Relaxed surfaces of La2Pd4Cu3 (C2/m)

Miller indices refer to the conventional cell with roughly a = 5.3 Å, b = 9.3 Å, c = 7.0 Å, beta = 108.8°. A slab's termination, or an adsorbate's site, needn't be the most stable one. Unless it was free, the lattice is the bulk crystal's, which may come from another functional.

A (001) slab (6 Cu, 4 La and 8 Pd atoms), relaxed in r2SCAN:
18
Lattice="5.2279 0 0 2.6139 4.5456 0 0 0 26.7382" pbc="T T F"
La 4.202 0 7.712
Pd 1.582 1.512 7.97
Pd 4.196 3.034 7.97
Cu 2.894 2.268 10.043
Cu 5.508 2.278 10.043
Cu 1.599 0 10.061
La 4.257 0 11.883
Pd 1.57 1.543 12.234
Pd 4.184 3.003 12.234
Pd 4.839 1.543 14.504
Pd 2.226 3.003 14.504
La 2.153 0 14.855
Cu 4.811 0 16.677
Cu 3.516 2.268 16.696
Cu 6.13 2.278 16.696
Pd 4.828 1.512 18.768
Pd 2.214 3.034 18.768
La 2.208 0 19.027

A (001) slab with CO added as an adsorbate (1 C, 18 Cu, 12 La, 1 O and 24 Pd atoms), relaxed in r2SCAN with the first 27 atoms held:
56
Lattice="7.8418 4.5456 0 -7.8418 4.5456 0 0 0 26.7382" pbc="T T F"
La -3.64 4.546 6.462
La 1.588 4.546 6.462
La 6.816 4.546 6.462
Pd 1.582 1.512 6.72
Pd -1.032 3.034 6.72
Pd 4.196 3.034 6.72
Pd -1.032 6.058 6.72
Pd 4.196 6.058 6.72
Pd 1.582 7.579 6.72
Cu -2.334 2.268 8.793
Cu 0.28 2.278 8.793
Cu 2.894 2.268 8.793
Cu -6.243 4.546 8.811
Cu -1.015 4.546 8.811
Cu 4.212 4.546 8.811
Cu -2.334 6.823 8.793
Cu 0.28 6.813 8.793
Cu 2.894 6.823 8.793
La -3.585 4.546 10.633
La 1.643 4.546 10.633
La 6.871 4.546 10.633
Pd 1.57 1.543 10.984
Pd -1.044 3.003 10.984
Pd 4.184 3.003 10.984
Pd -1.044 6.088 10.984
Pd 4.184 6.088 10.984
Pd 1.57 7.548 10.984
Pd -0.358 1.538 13.242
Pd -2.983 3.002 13.233
Pd -2.983 6.089 13.233
Pd -0.358 7.553 13.242
Pd 2.249 2.99 13.267
Pd 2.249 6.102 13.267
La -0.433 4.546 13.628
La 4.791 4.546 13.601
La -5.652 4.546 13.687
Cu -1.716 2.255 15.407
Cu 0.897 2.278 15.445
Cu -3.011 4.546 15.388
Cu 2.223 4.546 15.434
Cu 7.428 4.546 15.422
Cu -1.716 6.837 15.407
Cu 0.897 6.814 15.445
Cu 3.57 2.287 15.462
Cu 3.57 6.804 15.462
Pd -0.456 1.536 17.497
Pd 2.211 2.978 17.503
Pd 2.211 6.113 17.503
Pd -0.456 7.555 17.497
Pd -2.962 3.068 17.553
Pd -2.962 6.023 17.553
La -0.301 4.546 17.846
La 4.789 4.546 17.752
La -5.829 4.546 18.071
C -3.139 4.546 18.966
O -3.965 4.546 19.864

A (001) slab with CO added as an adsorbate (1 C, 18 Cu, 12 La, 1 O and 24 Pd atoms), relaxed in r2SCAN with the first 27 atoms held:
56
Lattice="7.8418 4.5456 0 -7.8418 4.5456 0 0 0 26.7382" pbc="T T F"
La -3.64 4.546 6.462
La 1.588 4.546 6.462
La 6.816 4.546 6.462
Pd 1.582 1.512 6.72
Pd -1.032 3.034 6.72
Pd 4.196 3.034 6.72
Pd -1.032 6.058 6.72
Pd 4.196 6.058 6.72
Pd 1.582 7.579 6.72
Cu -2.334 2.268 8.793
Cu 0.28 2.278 8.793
Cu 2.894 2.268 8.793
Cu -6.243 4.546 8.811
Cu -1.015 4.546 8.811
Cu 4.212 4.546 8.811
Cu -2.334 6.823 8.793
Cu 0.28 6.813 8.793
Cu 2.894 6.823 8.793
La -3.585 4.546 10.633
La 1.643 4.546 10.633
La 6.871 4.546 10.633
Pd 1.57 1.543 10.984
Pd -1.044 3.003 10.984
Pd 4.184 3.003 10.984
Pd -1.044 6.088 10.984
Pd 4.184 6.088 10.984
Pd 1.57 7.548 10.984
Pd -0.354 1.561 13.233
Pd -2.981 3.012 13.233
Pd 2.246 6.087 13.239
Pd -0.36 7.536 13.243
Pd 2.249 3.003 13.262
Pd -2.976 6.084 13.263
La 4.798 4.545 13.618
La -5.659 4.554 13.602
La -0.435 4.546 13.676
Cu -1.687 2.263 15.406
Cu -3.024 4.526 15.44
Cu 2.231 4.561 15.422
Cu 7.466 4.556 15.384
Cu -1.678 6.842 15.443
Cu 0.939 6.834 15.438
Cu 3.541 6.845 15.404
Cu 0.922 2.25 15.457
Cu 3.541 2.264 15.451
Pd -0.421 1.482 17.546
Pd -2.98 2.981 17.543
Pd 2.202 3.07 17.499
Pd -2.937 6.038 17.502
Pd 2.295 6.106 17.494
Pd -0.359 7.653 17.495
La 4.805 4.466 17.824
La -5.572 4.588 17.763
La -0.276 4.727 18.03
C -1.613 2.397 18.95
O -1.192 3.102 19.849

A (001) slab with CO added as an adsorbate (1 C, 18 Cu, 12 La, 1 O and 24 Pd atoms), relaxed in r2SCAN with the first 27 atoms held:
56
Lattice="7.8418 4.5456 0 -7.8418 4.5456 0 0 0 26.7382" pbc="T T F"
La -3.64 4.546 6.462
La 1.588 4.546 6.462
La 6.816 4.546 6.462
Pd 1.582 1.512 6.72
Pd -1.032 3.034 6.72
Pd 4.196 3.034 6.72
Pd -1.032 6.058 6.72
Pd 4.196 6.058 6.72
Pd 1.582 7.579 6.72
Cu -2.334 2.268 8.793
Cu 0.28 2.278 8.793
Cu 2.894 2.268 8.793
Cu -6.243 4.546 8.811
Cu -1.015 4.546 8.811
Cu 4.212 4.546 8.811
Cu -2.334 6.823 8.793
Cu 0.28 6.813 8.793
Cu 2.894 6.823 8.793
La -3.585 4.546 10.633
La 1.643 4.546 10.633
La 6.871 4.546 10.633
Pd 1.57 1.543 10.984
Pd -1.044 3.003 10.984
Pd 4.184 3.003 10.984
Pd -1.044 6.088 10.984
Pd 4.184 6.088 10.984
Pd 1.57 7.548 10.984
Pd -2.973 6.091 13.245
Pd 2.255 6.093 13.25
Pd -0.356 1.55 13.251
Pd -2.976 3.021 13.253
Pd 2.267 2.995 13.255
Pd -0.363 7.544 13.252
La -5.652 4.552 13.617
La -0.433 4.553 13.616
La 4.804 4.551 13.612
Cu -1.684 2.289 15.434
Cu 0.94 2.283 15.431
Cu 2.243 4.547 15.414
Cu 7.447 4.547 15.411
Cu -2.997 4.573 15.443
Cu 0.924 6.814 15.43
Cu 3.55 6.84 15.434
Cu 3.567 2.275 15.463
Cu -1.696 6.826 15.459
Pd -0.365 1.521 17.5
Pd -2.985 3.033 17.511
Pd 2.221 3.056 17.508
Pd 2.237 6.067 17.502
Pd -0.347 7.604 17.506
Pd -2.984 6.068 17.621
La 4.856 4.632 17.747
La -5.657 4.52 17.762
La -0.319 4.523 17.763
C -2.97 6.146 19.515
O -2.968 6.165 20.672
